MgAt2 (P42/nmc)

MgAt2 was modelled from ZnAt2 (P42/nmc; itself a constructed crystal) by replacing Zn by Mg.

How was it computed?
HSE06+D3: hybrid DFT (VASP), gave the structure
r2SCAN+D3(BJ): meta-GGA DFT (our DFT code), relaxed for itself
r2SCAN+D4+SOC: meta-GGA DFT (our DFT code), relaxed for itself
HLE17: meta-GGA DFT (VASP), at the HSE06+D3 geometry

Computing times, on virtual CPUs of a shared AMD EPYC server
Method | k-points | One run
HSE06+D3 (VASP) | 5×5×2 | not given
r2SCAN+D3(BJ) (our DFT code) | 6×6×2 | 51 s on 1 CPU
r2SCAN+D4+SOC (our DFT code) | 6×6×2 | 97 s on 2 CPUs
HLE17 (VASP) | 6×6×2 | not given
RS-DDH (VASP) | 3×3×1 | not given
One run is the wall time to compute the 6-atom cell from scratch, at fixed geometry with those k-points, plus any analysis of its bands, orbitals and charges, which differs between methods. One run of RS-DDH (VASP) leaves out the run for its permittivity. Semilocal runs correct the energies, forces and stresses of HSE06+D3 (VASP) for a coarse k-mesh, and a single run's time leaves them out.

Spin-orbit coupling splits the 6p bands of At by 2 eV or more, so the gaps, masses and densities of states of a method without it are rough. HSE06+D3 (VASP): In tests on layered crystals, this functional mostly had a layer's own lattice within 1%, but put the layers 2 to 3% too far apart. HLE17 is the meta-GGA TPSS with its exchange raised by a quarter and its correlation halved, for band gaps. The HSE06+D3 k-mesh is coarse, which can put its gap about 0.05 eV off.

What does the calculation predict?
Property | HSE06+D3 | r2SCAN+D3(BJ) | r2SCAN+D4+SOC | HLE17
Band gap (eV) | 3.07 | 2.74 | 2.01 | 3.20
Formation energy (eV/atom) | n/a | −1.175 | n/a | n/a
Volume per atom (Å³) | 44.72 | 43.46 | 44.37 | n/a
Harmonic-mean electron mass (m_e) | n/a | 0.208 | 0.194 | 0.293
Harmonic-mean hole mass (m_e) | n/a | n/a | 0.44 | n/a
Highest TO phonon at Γ (cm⁻¹) | 303 | 303 | n/a | n/a

In HSE06+D3 the conduction edge is mainly At s, Mg s and At p. Local-orbital LDA in the program CP2K disagrees on the harmonic-mean hole mass, giving 1.20 m_e.

What is known of its stability?
At 0 K, HSE06+D3 finds no imaginary vibration at the zone centre.

Where are the atoms?
The crystal is tetragonal (P42/nmc). Its primitive cell in extended XYZ format, in Å:
6
Lattice="4.4346 0 0 0 4.4346 0 0 0 13.6452" pbc="T T T"
Mg 0 0 6.823
Mg 2.217 2.217 0
At 2.217 0 11.88
At 0 2.217 8.588
At 2.217 0 5.057
At 0 2.217 1.766

Mg has 4 At at 2.83 Å.